Relaxed surfaces of MoWS4 (R-3m)

Miller indices refer to the conventional cell with roughly a = 3.2 Å, c = 75.1 Å. A slab's termination, or an adsorbate's site, needn't be the most stable one. Unless it was free, the lattice is the bulk crystal's, which may come from another functional.

A (0001) slab (2 Mo, 8 S and 2 W atoms), relaxed in r2SCAN+rVV10:
12
Lattice="3.1738 0 0 -1.5869 2.7486 0 0 0 36.6604" pbc="T T F"
S 0 0 7.37
Mo 0 1.832 8.925
S 0 0 10.48
S 1.587 0.916 13.649
W 0 1.832 15.209
S 1.587 0.916 16.771
S 0 1.832 19.89
W 1.587 0.916 21.451
S 0 1.832 23.012
S 0 0 26.181
Mo 1.587 0.916 27.736
S 0 0 29.29

A (0001) slab (2 Mo, 8 S and 2 W atoms), relaxed in r2SCAN+rVV10:
12
Lattice="3.1738 0 0 -1.5869 2.7486 0 0 0 36.6919" pbc="T T F"
S 0 0 7.37
W 0 1.832 8.932
S 0 0 10.492
S 1.587 0.916 13.661
Mo 0 1.832 15.216
S 1.587 0.916 16.771
S 0 0 19.921
Mo 0 1.832 21.476
S 0 0 23.031
S 1.587 0.916 26.2
W 0 1.832 27.76
S 1.587 0.916 29.322
